Relaxed point defects in AgCd2InS4 (I-42m)

Each is one defect in a periodic cell, named by the atoms that it adds and removes. Nearby atoms may have rearranged, and its site needn't be the most stable one. Unless it was free, the lattice is the bulk crystal's, which may come from another functional.

One S vacancy (Ag6Cd12In6S23, charge +2), relaxed in r2SCAN+rVV10:
47
Lattice="2.9326 -8.7977 -5.7302 2.9326 8.7977 -5.7302 8.7977 -2.9326 5.7302" pbc="T T T"
Cd 5.783 -2.944 -8.74
Cd 9.09 -0.449 -8.166
Cd 5.441 3.236 -8.193
S 4.39 -4.394 -7.139
S 7.172 -1.547 -7.129
S 4.382 1.305 -7.149
In 6.273 -5.455 -6.103
Ag 2.967 2.932 -5.789
Ag 8.764 -2.974 -5.727
Ag 2.961 -2.831 -5.728
In 5.875 -0.011 -5.687
In 11.753 0.021 -5.66
In 5.882 5.886 -5.658
S 13.092 -4.416 -4.359
S 10.266 -1.439 -4.364
S 7.359 1.405 -4.363
S 4.419 -1.405 -4.291
S 4.435 4.403 -4.33
S 7.294 -4.435 -4.203
Cd 8.838 -5.953 -2.857
Cd 11.62 -2.973 -2.904
Cd 2.91 0.055 -2.892
Cd 5.955 2.905 -2.944
Cd 5.802 -2.886 -2.828
Cd 8.821 -0.012 -2.849
S 10.235 -10.152 -1.415
S 7.358 -7.371 -1.372
S 4.366 -4.368 -1.36
S 10.196 -4.401 -1.41
S 1.571 -1.486 -1.4
S 7.367 -1.503 -1.425
S 4.432 1.487 -1.422
S 10.261 1.51 -1.433
S 7.347 4.383 -1.433
Ag 11.398 5.544 -0.412
In 8.771 2.907 -0.05
Ag 5.888 -5.851 0.023
In 8.798 -2.927 -0.019
Ag 5.948 0.005 -0.01
S 10.271 -7.294 1.388
S 7.367 -4.352 1.39
S 4.422 -1.46 1.397
S 10.254 -1.481 1.354
S 7.391 1.482 1.397
Cd 8.838 -0.026 2.814
Cd 8.793 -5.801 2.862
Cd 5.916 -2.938 2.869

One S vacancy (Ag6Cd12In6S23, charge -2), relaxed in r2SCAN+rVV10:
47
Lattice="2.9326 -8.7977 -5.7302 2.9326 8.7977 -5.7302 8.7977 -2.9326 5.7302" pbc="T T T"
Cd 5.807 2.33 -9.012
Cd 5.87 -2.999 -8.453
S 7.348 -1.258 -7.318
S 4.648 -4.646 -6.957
S 4.334 1.432 -7.02
Ag 8.791 -2.731 -5.872
Ag 3.006 -3.13 -5.759
In 5.872 -0.034 -5.759
In 6.101 -6.267 -5.373
Ag 3.096 -8.393 -5.233
S 7.472 -4.289 -4.379
S 7.383 1.422 -4.413
S 13.198 -4.487 -4.286
S 4.454 -1.494 -4.336
S 10.337 -1.429 -4.307
S 4.441 4.466 -4.336
Cd 5.352 -8.298 -3.461
Cd 5.958 2.96 -2.968
Cd 8.757 -5.838 -2.855
Cd 5.88 -3.049 -2.866
Cd 8.784 -0.026 -2.864
Cd 11.754 -2.972 -2.833
Cd 2.992 -0.021 -2.846
S 7.257 -7.442 -1.582
S 4.175 -4.468 -1.622
S 4.556 1.46 -1.549
S 7.362 -1.542 -1.389
S 10.207 1.529 -1.418
S 7.392 4.399 -1.421
S 10.255 -10.228 -1.306
S 10.274 -4.438 -1.339
S 1.421 -1.33 -1.271
Ag 5.845 -5.796 -0.215
In 2.944 -2.945 -0.092
In 8.731 -8.695 -0.031
In 8.815 -2.965 0.018
In 8.774 2.939 0.037
Ag 5.828 -0.051 0.069
Ag 11.66 0.047 0.075
S 7.295 -4.36 1.398
S 4.193 -1.447 1.433
S 10.204 -7.382 1.482
S 10.205 -1.524 1.464
S 7.38 1.461 1.465
Cd 8.82 -5.774 2.913
Cd 5.84 -2.799 2.854
Cd 8.862 0.042 3.003

One S vacancy (Ag6Cd12In6S23, charge -1, atomic moments summing to 0.6 μB), relaxed in r2SCAN+rVV10:
47
Lattice="2.9326 -8.7977 -5.7302 2.9326 8.7977 -5.7302 8.7977 -2.9326 5.7302" pbc="T T T"
Cd 5.911 2.532 -8.864
Cd 5.847 -2.943 -8.534
S 7.328 -1.339 -7.213
S 4.512 -4.535 -7.077
S 4.378 1.429 -7.094
Ag 8.729 -2.905 -5.764
In 5.854 -0.011 -5.731
Ag 2.914 2.948 -5.686
In 5.739 -6.237 -5.565
Ag 3.427 -8.189 -5.186
S 7.251 -4.487 -4.422
S 13.305 -4.345 -4.376
S 7.318 1.445 -4.353
S 4.421 -1.481 -4.345
S 10.283 -1.437 -4.337
S 4.443 4.45 -4.314
Cd 5.478 -8.521 -3.237
Cd 8.75 -5.859 -2.925
Cd 5.865 -3.023 -2.894
Cd 11.761 -2.959 -2.9
Cd 8.791 0.005 -2.863
Cd 5.894 2.954 -2.859
Cd 2.959 -0.034 -2.849
S 7.271 -7.442 -1.574
S 4.229 -4.457 -1.561
S 4.442 1.458 -1.461
S 10.238 -4.408 -1.439
S 7.349 -1.54 -1.428
S 10.245 1.521 -1.418
S 7.403 4.397 -1.396
S 10.34 -10.255 -1.256
S 1.444 -1.352 -1.25
Ag 5.852 -5.852 -0.13
In 8.742 -8.757 -0.046
Ag 11.725 -5.963 -0.04
In 8.808 -2.962 -0.02
In 2.948 -2.949 -0.046
Ag 5.857 -0.039 0.041
In 8.863 2.985 0.03
S 10.217 -7.407 1.447
S 7.334 -4.373 1.397
S 10.216 -1.531 1.421
S 7.407 1.503 1.4
S 4.274 -1.463 1.46
Cd 8.852 -5.79 2.916
Cd 5.907 -2.851 2.905
Cd 8.809 0.012 2.91

One Ag vacancy (Ag5Cd12In6S24, charge -1), relaxed in r2SCAN+rVV10:
47
Lattice="2.9326 -8.7977 -5.7302 2.9326 8.7977 -5.7302 8.7977 -2.9326 5.7302" pbc="T T T"
Cd 5.824 -2.885 -8.662
S 4.452 -4.424 -7.161
S 7.298 -1.433 -7.156
S 4.43 1.435 -7.156
In 5.828 -5.897 -5.711
Ag 2.937 -2.955 -5.722
Ag 8.811 -2.928 -5.739
In 5.858 -0.005 -5.747
Ag 2.934 2.933 -5.724
S 4.343 -7.388 -4.459
S 13.257 -4.345 -4.445
S 7.298 -4.438 -4.339
S 4.42 -1.423 -4.314
S 10.303 -1.433 -4.321
S 7.294 1.425 -4.328
S 4.44 4.433 -4.325
Cd 5.813 -8.759 -2.943
Cd 2.974 -5.92 -2.943
Cd 8.799 -5.872 -2.864
Cd 11.79 -2.981 -2.929
Cd 5.863 -2.941 -2.87
Cd 8.807 -0.002 -2.865
Cd 5.865 2.937 -2.862
Cd 2.881 -0.044 -2.804
S 7.35 -7.383 -1.423
S 4.352 -4.384 -1.427
S 10.246 -4.358 -1.42
S 7.364 -1.504 -1.404
S 4.366 1.499 -1.411
S 10.228 1.503 -1.41
S 7.381 4.35 -1.408
S 10.316 -10.316 -1.287
S 1.422 -1.421 -1.291
In 8.825 -8.83 -0.039
Ag 5.873 -5.86 0.005
In 2.908 -2.912 -0.039
In 8.809 -2.937 0.01
Ag 5.85 -0.005 0.025
In 8.838 2.958 0.042
S 10.208 -7.363 1.416
S 7.372 -4.368 1.421
S 4.368 -1.531 1.424
S 10.232 -1.497 1.423
S 7.382 1.489 1.416
Cd 8.851 -5.823 2.924
Cd 5.919 -2.889 2.926
Cd 8.754 -0.048 2.934

One In vacancy (Ag6Cd12In5S24, charge -3), relaxed in r2SCAN+rVV10:
47
Lattice="2.9326 -8.7977 -5.7302 2.9326 8.7977 -5.7302 8.7977 -2.9326 5.7302" pbc="T T T"
Ag 5.853 0.002 -11.394
Cd 6.004 -2.838 -8.492
Cd 8.688 -0.113 -8.513
Cd 5.761 2.846 -8.487
S 4.424 -4.403 -7.144
S 7.168 -1.288 -7.017
S 4.576 1.305 -7.016
Ag 8.685 -2.844 -5.861
Ag 3.037 2.825 -5.843
In 5.858 -5.85 -5.736
In 11.68 -0.002 -5.715
In 5.866 5.809 -5.734
Ag 3.025 -2.824 -5.587
Ag 8.721 2.84 -5.594
S 7.176 1.294 -4.459
S 4.57 -1.284 -4.449
S 4.444 -7.272 -4.305
S 13.145 -4.451 -4.278
S 7.29 -4.413 -4.321
S 10.279 -1.469 -4.323
S 4.412 4.417 -4.311
Cd 5.733 -2.832 -2.967
Cd 3.039 -0.123 -2.954
Cd 8.702 0.092 -2.984
Cd 5.967 2.818 -2.987
Cd 8.785 -5.84 -2.866
Cd 11.743 2.898 -2.852
Cd 8.768 5.84 -2.874
Cd 11.83 -2.793 -2.764
S 10.212 -10.232 -1.411
S 7.354 -7.368 -1.438
S 4.395 -4.38 -1.42
S 10.253 -4.367 -1.422
S 1.498 -1.499 -1.39
S 7.386 -1.526 -1.439
S 4.34 1.523 -1.436
S 10.227 1.465 -1.395
S 7.337 4.349 -1.401
Ag 5.869 0.003 -0.067
In 8.825 -2.924 -0.018
In 8.82 2.946 -0.003
S 10.245 -7.371 1.378
S 7.382 -4.374 1.402
S 4.364 -1.494 1.384
S 10.243 -1.507 1.428
S 7.361 1.496 1.4
Cd 8.821 0.004 2.872

One interstitial S atom (Ag6Cd12In6S25, charge -2), loosely relaxed in r2SCAN+rVV10:
49
Lattice="2.9326 -8.7977 -5.7302 2.9326 8.7977 -5.7302 8.7977 -2.9326 5.7302" pbc="T T T"
Cd 5.866 -2.993 -8.602
S 4.491 1.337 -7.288
S 4.354 -4.499 -7.229
S 7.3 -1.459 -7.171
In 5.78 -5.876 -5.765
In 5.885 -0.019 -5.752
Ag 3.28 2.832 -5.765
Ag 8.793 -2.887 -5.673
Ag 8.644 2.806 -5.727
In 6.017 5.724 -5.549
S 4.336 -1.461 -4.478
S 13.171 -4.562 -4.373
S 7.178 -4.391 -4.373
S 4.347 -7.288 -4.343
S 10.288 -1.379 -4.275
S 7.262 1.341 -4.281
S 10.132 -7.168 -4.156
S 4.517 4.314 -4.193
Cd 2.805 -5.757 -2.982
Cd 11.722 -3.037 -2.987
Cd 5.831 -8.795 -2.932
Cd 5.719 -2.933 -2.931
Cd 8.657 -5.702 -2.781
Cd 8.906 5.67 -2.752
Cd 3.21 -0.126 -2.661
Cd 9.003 0.114 -2.657
Cd 6.032 2.904 -2.724
S 10.159 2.265 -2.09
S 7.139 -1.354 -1.642
S 4.312 -4.437 -1.471
S 10.206 -10.202 -1.355
S 7.288 -7.368 -1.428
S 10.105 -4.148 -1.407
S 4.447 1.526 -1.284
S 1.717 -1.621 -1.155
S 7.375 4.363 -1.204
Ag 11.605 -5.843 -0.216
In 8.726 -2.506 -0.062
Ag 11.713 5.768 -0.069
In 8.757 -8.755 -0.008
In 8.882 2.614 -0.025
S 9.682 -0.051 0.149
Ag 5.922 -0.05 0.166
S 7.087 -4.169 0.964
S 10.138 -7.207 1.347
S 4.443 -1.567 1.575
S 9.731 -2.565 2.231
Cd 8.981 -5.129 2.503
Cd 8.827 -0.132 2.651

One interstitial S atom (Ag6Cd12In6S25, charge -1, atomic moments summing to 0.7 μB), loosely relaxed in r2SCAN+rVV10:
49
Lattice="2.9326 -8.7977 -5.7302 2.9326 8.7977 -5.7302 8.7977 -2.9326 5.7302" pbc="T T T"
Cd 5.853 -2.904 -8.635
S 4.519 1.388 -7.282
S 4.4 -4.412 -7.205
S 7.328 -1.434 -7.186
Ag 3.287 3.112 -6.009
In 5.828 -5.856 -5.808
In 5.902 0 -5.779
Ag 8.654 2.841 -5.761
Ag 8.818 -2.911 -5.719
In 11.607 0.064 -5.709
In 5.986 5.738 -5.639
S 4.356 -1.428 -4.484
S 4.395 -7.305 -4.429
S 7.226 -4.389 -4.399
S 13.165 -4.407 -4.364
S 10.222 -1.38 -4.265
S 7.279 1.37 -4.285
S 4.481 4.394 -4.24
Cd 5.846 -8.787 -2.967
Cd 2.894 -5.817 -3.026
Cd 5.738 -2.931 -2.983
Cd 11.686 -2.946 -2.909
Cd 8.689 -5.72 -2.819
Cd 3.164 -0.075 -2.753
Cd 5.948 2.924 -2.812
Cd 8.798 0.023 -2.686
S 10.29 1.799 -1.638
S 7.282 -7.341 -1.466
S 4.342 -4.431 -1.498
S 7.155 -1.508 -1.522
S 10.145 -4.234 -1.383
S 7.39 4.404 -1.376
S 10.149 -10.113 -1.342
S 1.658 -1.627 -1.264
S 4.453 1.518 -1.341
Ag 11.616 -5.879 -0.123
In 8.738 -2.732 0.027
In 8.805 2.889 -0.001
Ag 5.958 0.004 0.106
S 9.821 -0.454 0.354
S 7.161 -4.356 1.193
S 10.139 -7.272 1.379
S 4.423 -1.522 1.444
S 7.266 1.656 1.488
S 9.636 -2.431 2.411
Cd 8.856 -5.479 2.704
Cd 8.805 0.008 2.753
Cd 5.961 -2.937 2.908
Ag 8.785 -2.97 5.567

One interstitial Ag atom (Ag7Cd12In6S24, charge +1), relaxed in r2SCAN+rVV10:
49
Lattice="2.9326 -8.7977 -5.7302 2.9326 8.7977 -5.7302 8.7977 -2.9326 5.7302" pbc="T T T"
Ag 5.849 0.026 -11.424
Cd 8.783 -0.002 -8.583
Cd 5.676 -2.86 -8.54
S 4.503 1.252 -7.308
S 7.298 -1.484 -7.172
S 4.38 -4.452 -7.116
In 5.854 -5.858 -5.725
Ag 8.712 -2.903 -5.652
In 5.889 -0.099 -5.741
In 11.666 0.01 -5.692
Ag 4.257 2.946 -5.709
Ag 8.74 2.921 -5.708
S 4.442 -7.302 -4.327
S 7.266 -4.44 -4.295
S 13.095 -4.348 -4.316
S 4.404 -1.477 -4.35
S 10.203 -1.393 -4.294
S 7.206 1.441 -4.345
S 4.514 4.681 -4.164
Cd 2.974 -5.844 -2.904
Cd 5.826 -2.955 -2.858
Cd 11.522 -2.971 -2.876
Cd 8.675 0.008 -2.881
Cd 8.725 -5.894 -2.835
Cd 3.043 -0.01 -2.846
Cd 5.891 2.973 -2.821
Cd 8.77 5.895 -2.846
S 10.045 1.754 -1.591
S 7.303 -7.365 -1.366
S 10.156 -4.41 -1.353
S 4.329 -4.35 -1.372
S 7.302 -1.504 -1.395
S 1.519 -1.412 -1.379
S 4.377 1.546 -1.412
S 7.277 4.483 -1.377
S 10.17 -10.234 -1.338
Ag 11.677 -5.906 0.025
In 8.658 -3.013 0.006
In 3.004 -2.795 0.009
Ag 10.33 0.035 -0.034
Ag 5.902 0.094 -0.006
In 8.687 3.068 0.03
S 10.201 -7.384 1.439
S 4.437 -1.398 1.417
S 7.358 1.547 1.436
S 7.275 -4.413 1.454
S 10.062 -1.661 1.563
Cd 8.911 -5.762 2.843
Cd 8.687 0.011 2.952

One interstitial In atom (Ag6Cd12In7S24, charge +3), loosely relaxed in r2SCAN+rVV10:
49
Lattice="2.9326 -8.7977 -5.7302 2.9326 8.7977 -5.7302 8.7977 -2.9326 5.7302" pbc="T T T"
Cd 5.869 -2.894 -8.66
Cd 8.415 0.013 -8.643
S 4.513 -4.312 -7.065
S 7.254 -1.479 -7.092
S 4.461 1.468 -7.134
In 5.771 5.764 -5.891
In 5.927 -5.809 -5.731
Ag 8.793 -2.907 -5.72
In 5.831 0 -5.721
Ag 2.993 2.931 -5.693
Ag 8.714 2.965 -5.69
Ag 2.939 8.697 -5.666
Ag 2.981 -2.928 -5.648
In 11.7 -0.026 -5.528
S 4.349 -7.232 -4.464
S 7.348 1.394 -4.36
S 7.297 -4.369 -4.307
S 13.099 -4.41 -4.334
S 10.248 -1.485 -4.275
S 4.434 -1.409 -4.29
S 4.46 4.449 -4.318
In 8.773 -8.811 -3.136
Cd 2.933 -5.865 -2.872
Cd 5.87 -2.869 -2.86
Cd 5.878 2.864 -2.943
Cd 11.732 2.891 -2.863
Cd 8.716 5.497 -2.939
Cd 8.864 -5.518 -2.807
Cd 11.75 -2.892 -2.803
Cd 2.957 -0.001 -2.848
Cd 8.778 -0.004 -2.833
S 10.114 -10.189 -1.549
S 7.426 -7.45 -1.546
S 4.405 -4.374 -1.455
S 1.465 -1.479 -1.439
S 7.379 -1.504 -1.362
S 10.266 1.447 -1.394
S 4.368 1.528 -1.412
S 7.259 4.293 -1.354
S 10.333 -4.305 -1.275
Ag 5.836 -0.003 -0.161
In 8.873 2.956 -0.107
In 8.83 -2.889 0.049
S 7.41 -4.453 1.33
S 10.258 -7.347 1.398
S 10.291 -1.485 1.422
S 4.265 -1.567 1.483
S 7.433 1.572 1.562
Cd 9.117 0.044 2.944

One interstitial In atom (Ag6Cd12In7S24, charge +1), relaxed in r2SCAN+rVV10:
49
Lattice="2.9326 -8.7977 -5.7302 2.9326 8.7977 -5.7302 8.7977 -2.9326 5.7302" pbc="T T T"
Ag 5.86 0.01 -11.439
Cd 5.677 -2.945 -8.583
Cd 8.761 -0.05 -8.595
S 4.445 1.3 -7.269
S 7.243 -1.514 -7.203
S 4.329 -4.474 -7.064
In 5.838 -0.131 -5.768
Ag 8.706 2.893 -5.765
In 5.834 -5.882 -5.726
Ag 8.683 -2.903 -5.69
In 11.63 -0.002 -5.704
Ag 4.535 3.006 -5.667
S 7.205 1.393 -4.39
S 4.43 -7.33 -4.325
S 7.276 -4.468 -4.331
S 13.096 -4.313 -4.296
S 4.36 -1.473 -4.346
S 10.173 -1.415 -4.32
S 4.829 4.746 -4.079
Cd 2.928 -5.863 -2.96
Cd 8.721 -5.929 -2.867
Cd 5.825 -2.973 -2.928
Cd 11.496 -2.955 -2.876
Cd 2.902 -0.021 -2.898
Cd 8.671 -0.021 -2.883
Cd 5.966 2.846 -2.747
S 10.039 1.633 -1.552
S 4.299 1.503 -1.458
S 7.287 -7.389 -1.404
S 4.326 -4.367 -1.444
S 10.135 -4.429 -1.39
S 1.475 -1.481 -1.393
S 7.267 -1.523 -1.44
S 7.278 4.483 -1.387
S 10.112 -10.296 -1.321
In 8.612 -3.042 -0.054
In 3.115 -2.727 -0.06
Ag 5.958 0.161 -0.089
Ag 11.638 -5.891 0.031
In 8.711 3.107 0.001
In 10.765 0.771 0.881
S 10.153 -7.382 1.418
S 7.227 -4.443 1.405
S 4.498 -1.315 1.373
S 7.386 1.554 1.417
S 9.978 -1.689 1.48
Cd 8.802 -5.812 2.84
Cd 5.806 -2.915 2.819
Cd 8.616 -0.052 3.003

One interstitial In atom (Ag6Cd12In7S24, charge +2, atomic moments summing to 0.7 μB), loosely relaxed in r2SCAN+rVV10:
49
Lattice="2.9326 -8.7977 -5.7302 2.9326 8.7977 -5.7302 8.7977 -2.9326 5.7302" pbc="T T T"
Ag 5.855 0.006 -11.439
Cd 8.766 -0.004 -8.597
Cd 5.628 -2.806 -8.494
S 4.524 1.244 -7.302
S 7.309 -1.51 -7.176
S 4.356 -4.495 -7.147
In 5.852 -5.879 -5.744
In 5.901 -0.141 -5.729
In 11.617 0.005 -5.698
Ag 8.738 2.923 -5.746
Ag 4.608 2.975 -5.742
Ag 8.715 -2.919 -5.638
S 4.437 -7.326 -4.362
S 4.376 -1.493 -4.366
S 7.234 1.423 -4.355
S 7.264 -4.468 -4.32
S 13.072 -4.33 -4.327
S 10.175 -1.395 -4.286
S 4.611 4.718 -4.148
Cd 2.959 -5.857 -2.992
Cd 8.727 -5.916 -2.858
Cd 5.812 -2.985 -2.901
Cd 11.503 -2.95 -2.869
Cd 2.943 -0.028 -2.919
Cd 8.66 -0.029 -2.842
Cd 5.907 2.876 -2.778
S 4.309 1.495 -1.467
S 7.29 -7.369 -1.395
S 4.298 -4.376 -1.406
S 10.159 -4.429 -1.375
S 7.246 -1.521 -1.409
S 1.459 -1.445 -1.427
S 10.068 1.613 -1.442
S 7.247 4.489 -1.431
S 10.094 -10.303 -1.305
In 8.63 -3.031 -0.069
In 3.046 -2.721 -0.079
Ag 11.676 -5.934 0
Ag 5.892 0.132 -0.045
In 8.632 3.124 0.006
In 10.851 0.673 0.788
S 10.166 -7.384 1.41
S 7.276 -4.427 1.429
S 4.436 -1.366 1.386
S 7.37 1.532 1.407
S 10.009 -1.608 1.479
Cd 8.824 -5.837 2.846
Cd 5.817 -2.911 2.813
Cd 8.557 -0.042 3.02

S in place of one Ag atom (Ag5Cd12In6S25, charge +1), relaxed in r2SCAN+rVV10:
48
Lattice="2.9326 -8.7977 -5.7302 2.9326 8.7977 -5.7302 8.7977 -2.9326 5.7302" pbc="T T T"
Cd 5.825 -2.881 -8.751
Cd 8.79 -0.161 -8.596
Cd 5.67 2.958 -8.522
S 4.437 -4.33 -7.181
S 7.224 -1.449 -7.175
S 4.36 1.36 -7.142
In 5.928 -5.757 -5.876
Ag 8.74 -2.908 -5.763
Ag 2.93 -2.912 -5.713
In 5.85 0.002 -5.715
In 5.988 5.696 -5.671
In 11.572 0.094 -5.574
Ag 8.873 2.919 -5.642
S 4.264 -7.222 -4.573
S 13.148 -4.399 -4.44
S 7.294 -4.449 -4.324
S 10.238 -1.48 -4.286
S 4.435 -1.449 -4.314
S 7.316 1.409 -4.322
S 4.441 4.365 -4.307
Cd 8.794 -5.888 -2.866
Cd 11.714 -3.056 -2.902
Cd 5.844 -2.961 -2.868
Cd 5.905 2.909 -2.853
Cd 2.933 -0.047 -2.831
Cd 8.751 -0.038 -2.811
Cd 11.736 2.953 -2.699
Cd 8.881 5.84 -2.735
S 7.292 -7.404 -1.464
S 4.42 -4.521 -1.445
S 10.19 -4.403 -1.389
S 7.322 -1.551 -1.378
S 4.379 1.48 -1.413
S 10.192 1.461 -1.373
S 7.351 4.38 -1.38
S 10.314 -9.977 -1.303
S 1.662 -1.61 -1.301
S 0.328 0.656 -0.448
In 8.784 -2.953 0.021
Ag 5.815 -0.05 -0.01
Ag 11.718 -0.029 0.01
In 8.761 2.913 0.029
S 10.182 -7.287 1.433
S 10.246 -1.55 1.426
S 7.294 1.457 1.379
S 7.398 -4.371 1.505
S 4.44 -1.578 1.462
Cd 8.92 0.121 2.738

S in place of one Ag atom (Ag5Cd12In6S25, charge +2, atomic moments summing to 0.7 μB), loosely relaxed in r2SCAN+rVV10:
48
Lattice="2.9326 -8.7977 -5.7302 2.9326 8.7977 -5.7302 8.7977 -2.9326 5.7302" pbc="T T T"
Cd 5.885 -2.883 -8.782
Cd 5.693 3.009 -8.463
Cd 8.964 -0.296 -8.388
S 4.44 -4.302 -7.229
S 7.207 -1.465 -7.153
S 4.364 1.377 -7.142
In 5.921 -5.755 -5.948
Ag 8.7 -2.943 -5.728
In 5.832 0.008 -5.709
In 5.988 5.758 -5.699
Ag 8.867 2.92 -5.593
In 11.596 0.155 -5.511
S 4.15 -7.131 -4.601
S 13.111 -4.443 -4.424
S 7.258 -4.503 -4.333
S 4.431 -1.475 -4.336
S 10.249 -1.483 -4.324
S 7.312 1.403 -4.325
S 4.465 4.374 -4.348
Cd 8.811 -5.89 -2.889
Cd 5.843 -2.974 -2.887
Cd 11.71 -3.018 -2.899
Cd 5.895 2.911 -2.875
Cd 2.928 -0.107 -2.84
Cd 8.757 -0.052 -2.836
Cd 8.844 5.76 -2.826
Cd 11.758 2.973 -2.679
S 7.331 -7.364 -1.416
S 4.451 -4.494 -1.399
S 10.204 -4.405 -1.419
S 7.325 -1.556 -1.405
S 10.208 1.443 -1.399
S 4.369 1.464 -1.445
S 7.33 4.388 -1.383
S 10.328 -9.958 -1.294
S 1.616 -1.562 -1.269
S 11.722 -11.076 -0.168
Ag 5.847 -0.022 -0.059
Ag 11.725 -5.858 -0.016
In 8.797 -2.95 -0.016
Ag 11.717 -0.032 0.015
In 8.75 2.884 -0.037
S 10.271 -1.575 1.41
S 4.486 -1.542 1.438
S 7.316 1.444 1.373
S 10.222 -7.248 1.463
S 7.443 -4.384 1.48
Cd 8.976 0.113 2.69

S in place of one Cd atom (Ag6Cd11In6S25, charge +2), loosely relaxed in r2SCAN+rVV10:
48
Lattice="2.9326 -8.7977 -5.7302 2.9326 8.7977 -5.7302 8.7977 -2.9326 5.7302" pbc="T T T"
Cd 5.813 -3.009 -8.568
S 5.936 2.74 -8.58
Cd 8.909 -0.145 -8.491
S 4.748 1.551 -7.352
S 4.348 -4.457 -7.105
S 7.306 -1.521 -7.13
Ag 3.063 2.895 -5.85
Ag 2.963 -8.765 -5.712
In 5.824 -5.804 -5.702
Ag 8.821 -2.982 -5.665
In 5.763 5.836 -5.706
In 6.067 -0.043 -5.638
S 4.413 -1.352 -4.381
S 10.275 -1.344 -4.36
S 7.264 -4.442 -4.274
S 13.209 -4.445 -4.325
S 7.326 1.518 -4.271
S 4.405 4.361 -4.293
S 4.312 -7.331 -4.122
Cd 11.625 -2.975 -3.074
Cd 8.836 -5.869 -2.86
Cd 5.784 -2.926 -2.912
Cd 2.901 0.041 -2.879
Cd 11.676 2.969 -2.879
Cd 8.775 0.008 -2.816
Cd 8.788 5.865 -2.834
Cd 5.822 2.909 -2.749
S 10.252 -10.224 -1.396
S 7.342 -7.33 -1.421
S 4.272 -4.493 -1.44
S 10.261 -4.301 -1.441
S 1.48 -1.468 -1.399
S 7.282 -1.513 -1.439
S 10.265 1.479 -1.404
S 7.374 4.354 -1.372
S 4.28 1.473 -1.309
In 8.83 -8.727 -0.021
Ag 5.867 -5.788 -0.018
Ag 11.694 -5.806 -0.007
In 8.776 -2.899 -0.041
Ag 5.883 0.009 0.031
In 8.82 2.901 0.004
S 10.299 -1.469 1.288
S 10.21 -7.239 1.36
S 7.345 -4.321 1.381
S 4.362 -1.547 1.353
S 7.378 1.488 1.413
Cd 8.823 -0.056 2.806

S in place of one In atom (Ag6Cd12In5S25, charge +3), loosely relaxed in r2SCAN+rVV10:
48
Lattice="2.9326 -8.7977 -5.7302 2.9326 8.7977 -5.7302 8.7977 -2.9326 5.7302" pbc="T T T"
Cd 5.77 -2.966 -8.583
S 4.434 -4.472 -7.099
S 7.138 -1.285 -6.862
S 4.62 1.221 -6.83
In 5.869 -5.947 -5.727
Ag 8.863 -2.948 -5.68
S 5.889 0.022 -5.734
Ag 2.99 -2.951 -5.645
S 4.565 -1.297 -4.553
S 7.109 1.228 -4.622
S 7.31 -4.462 -4.364
S 13.206 -4.418 -4.358
S 4.407 4.494 -4.354
S 4.408 -7.369 -4.3
S 10.401 -1.452 -4.3
Cd 2.921 0.091 -2.957
Cd 8.786 -5.892 -2.854
Cd 11.688 -3.095 -2.86
Cd 5.921 -2.96 -2.919
Cd 5.891 -8.722 -2.785
Cd 3.053 -5.849 -2.847
Cd 8.861 -0.136 -2.832
Cd 5.724 3.014 -2.819
S 1.551 -1.463 -1.52
S 10.183 1.532 -1.502
S 7.34 4.372 -1.456
S 10.284 -10.243 -1.429
S 4.376 -4.295 -1.4
S 7.283 -1.465 -1.425
S 4.398 1.429 -1.421
S 7.387 -7.367 -1.31
S 10.219 -4.423 -1.343
Ag 0.044 -0.047 -0.075
In 8.913 -8.805 0
Ag 5.819 -5.86 -0.041
In 8.717 -2.956 -0.038
In 2.924 -2.843 -0.018
Ag 11.623 0.137 0.042
In 8.766 2.936 -0.007
Ag 5.841 -0.036 0.119
S 10.205 -1.498 1.301
S 7.287 -4.386 1.383
S 7.359 1.502 1.406
S 10.302 -7.371 1.479
S 4.296 -1.471 1.49
Cd 8.791 -5.822 2.821
Cd 8.815 0 2.828
Cd 5.879 -2.898 2.863

S in place of one In atom (Ag6Cd12In5S25, charge +1), loosely relaxed in r2SCAN+rVV10:
48
Lattice="2.9326 -8.7977 -5.7302 2.9326 8.7977 -5.7302 8.7977 -2.9326 5.7302" pbc="T T T"
Cd 5.876 2.924 -8.563
Cd 5.865 -2.912 -8.512
Cd 8.763 -0.016 -8.482
S 4.453 -4.474 -7.102
S 4.383 1.585 -7.014
S 7.363 -1.506 -6.916
S 5.906 -0.02 -5.765
Ag 8.723 2.934 -5.781
In 5.879 -5.948 -5.718
Ag 8.969 -3.042 -5.701
Ag 2.961 -2.931 -5.708
Ag 2.97 8.747 -5.717
S 7.14 1.239 -4.557
S 4.563 -1.369 -4.461
S 4.397 4.503 -4.351
S 4.429 -7.341 -4.272
S 7.331 -4.485 -4.347
S 13.175 -4.427 -4.277
S 10.357 -1.466 -4.291
Cd 2.955 0.041 -2.98
Cd 5.929 -2.955 -2.922
Cd 8.794 -0.079 -2.897
Cd 5.771 2.943 -2.934
Cd 8.806 -5.892 -2.831
Cd 11.81 -2.9 -2.75
S 1.526 -1.452 -1.494
S 10.147 1.549 -1.507
S 7.373 4.277 -1.494
S 10.238 -10.267 -1.379
S 10.236 -4.364 -1.391
S 4.364 -4.298 -1.437
S 7.306 -1.465 -1.419
S 4.394 1.45 -1.447
S 7.369 -7.376 -1.345
In 8.843 -8.805 0.032
In 2.922 -2.864 -0.03
In 8.753 -2.933 -0.033
Ag 11.599 0.134 -0.024
In 8.794 2.934 0.038
Ag 5.831 -0.009 0.094
S 10.271 -7.344 1.424
S 7.304 -4.375 1.365
S 10.19 -1.482 1.361
S 7.37 1.483 1.43
S 4.314 -1.477 1.462
Cd 8.792 -5.83 2.824
Cd 5.861 -2.918 2.862
Cd 8.789 -0.025 2.9
